Relaxed crystal structures

SrB2O4 (Pbcn), relaxed in HSE06:
{"group": "Pbcn", "cell": {"a": 11.992, "b": 4.339, "c": 6.696}, "sites": [["Sr", "4c", 0, 0.2361, 0.25], ["B", "8d", 0.1942, 0.329, 0.6236], ["O", "8d", 0.0907, 0.2359, 0.5916], ["O", "8d", 0.2115, 0.3527, 0.145]]}

PrB2O4Cl (P-1), relaxed in HSE06:
{"group": "P-1", "cell": {"a": 4.217, "b": 6.562, "c": 8.171, "alpha": 82.18, "beta": 89.12, "gamma": 72.36}, "sites": [["Pr", "2i", 0.2043, 0.0362, 0.221], ["B", "2i", 0.1706, 0.3466, 0.8518], ["B", "2i", 0.4309, 0.4408, 0.1946], ["O", "2i", 0.0931, 0.467, 0.1784], ["O", "2i", 0.1623, 0.1518, 0.9208], ["O", "2i", 0.3734, 0.7606, 0.7911], ["O", "2i", 0.4832, 0.3702, 0.8166], ["Cl", "2i", 0.1491, 0.1975, 0.5446]]}

SrCaB5O9Cl·H2O (P1), relaxed in HSE06:
{"group": "P1", "cell": {"a": 6.385, "b": 6.491, "c": 6.63, "alpha": 77.12, "beta": 61.21, "gamma": 60.77}, "sites": [["Sr", "1a", -0.0057, 0.0164, 0.0021], ["Ca", "1a", 0.6668, 0.5377, 0.4616], ["H", "1a", 0.1094, 0.4237, 1.009], ["H", "1a", 0.8714, 0.5887, -0.0459], ["B", "1a", 0.1888, 0.4217, 0.4539], ["B", "1a", 0.3227, 0.0156, 0.3416], ["B", "1a", 0.5361, 0.9724, 0.889], ["B", "1a", 0.5684, 0.0925, 0.494], ["B", "1a", 0.9751, 0.8626, 0.5511], ["O", "1a", 0.1263, 0.2629, 0.4199], ["O", "1a", 0.2245, 0.8536, 0.5026], ["O", "1a", 0.3561, 0.9878, 0.1118], ["O", "1a", 0.421, 0.3494, 0.4669], ["O", "1a", 0.4328, 0.0292, 0.7331], ["O", "1a", 0.5782, 0.9602, 0.3338], ["O", "1a", 0.8054, 0.89, 0.813], ["O", "1a", 0.8303, 0.0571, 0.4393], ["O", "1a", 0.9291, 0.4528, 0.0468], ["O", "1a", 0.9958, 0.647, 0.4877], ["Cl", "1a", 0.4499, 0.4942, 0.926]]}

ThB4O8 (C2/c), relaxed in HSE06:
{"group": "C2/c", "cell": {"a": 16.083, "b": 4.198, "c": 7.32, "beta": 114.74}, "sites": [["Th", "4e", 0, 0.1836, 0.25], ["B", "8f", 0.1411, 0.3095, 0.9939], ["B", "8f", 0.1959, 0.1983, 0.7056], ["O", "8f", 0.0521, 0.2345, 0.9879], ["O", "8f", 0.1334, 0.1964, 0.8002], ["O", "8f", 0.1562, 0.3514, 0.5126], ["O", "8f", 0.216, 0.1433, 0.1683]]}

SrB2S4 (P21/c), relaxed in HSE06:
{"group": "P2_1/c", "cell": {"a": 6.513, "b": 14.179, "c": 6.119, "beta": 109.47}, "sites": [["Sr", "4e", 0.1896, 0.1042, 0.3024], ["B", "4e", 0.2733, 0.7277, 0.8226], ["B", "4e", 0.4661, 0.5837, 0.5699], ["S", "4e", 0.0898, 0.7395, 0.0109], ["S", "4e", 0.2702, 0.0073, 0.8615], ["S", "4e", 0.3741, 0.6, 0.833], ["S", "4e", 0.4723, 0.1958, 0.0601]]}

B6P (R-3m), relaxed in HSE06:
{"group": "R-3m", "cell": {"a": 5.966, "c": 11.794}, "sites": [["B", "18h", 0.1044, 0.8956, 0.3826], ["B", "18h", 0.1554, 0.8446, 0.5284], ["P", "6c", 0, 0, 0.0947]]}

MgB4 (Pnma), relaxed in HSE06:
{"group": "Pnma", "cell": {"a": 5.445, "b": 4.372, "c": 7.42}, "sites": [["Mg", "4c", 0.0482, 0.25, 0.1378], ["B", "4c", 0.0545, 0.25, 0.6467], ["B", "4c", 0.223, 0.25, 0.846], ["B", "8d", 0.1324, 0.0579, 0.4368]]}

TbMoB4 (Pbam), relaxed in HSE06:
{"group": "Pbam", "cell": {"a": 6.014, "b": 11.621, "c": 3.61}, "sites": [["Tb", "4g", 0.1273, 0.1495, 0], ["Mo", "4g", 0.1276, 0.4175, 0], ["B", "4h", 0.0237, 0.693, 0.5], ["B", "4h", 0.1134, 0.5472, 0.5], ["B", "4h", 0.1346, 0.9679, 0.5], ["B", "4h", 0.2152, 0.8145, 0.5]]}

DyWB4 (Pbam), relaxed in HSE06:
{"group": "Pbam", "cell": {"a": 6.01, "b": 11.615, "c": 3.604}, "sites": [["Dy", "4g", 0.1275, 0.1492, 0], ["W", "4g", 0.1296, 0.4162, 0], ["B", "4h", 0.0235, 0.6931, 0.5], ["B", "4h", 0.1135, 0.5472, 0.5], ["B", "4h", 0.1341, 0.9679, 0.5], ["B", "4h", 0.214, 0.814, 0.5]]}

HoCrB4 (Pbam), relaxed in HSE06:
{"group": "Pbam", "cell": {"a": 5.918, "b": 11.447, "c": 3.447}, "sites": [["Ho", "4g", 0.1236, 0.1516, 0], ["Cr", "4g", 0.1289, 0.4154, 0], ["B", "4h", 0.0247, 0.6913, 0.5], ["B", "4h", 0.113, 0.5465, 0.5], ["B", "4h", 0.1371, 0.9678, 0.5], ["B", "4h", 0.2161, 0.8148, 0.5]]}
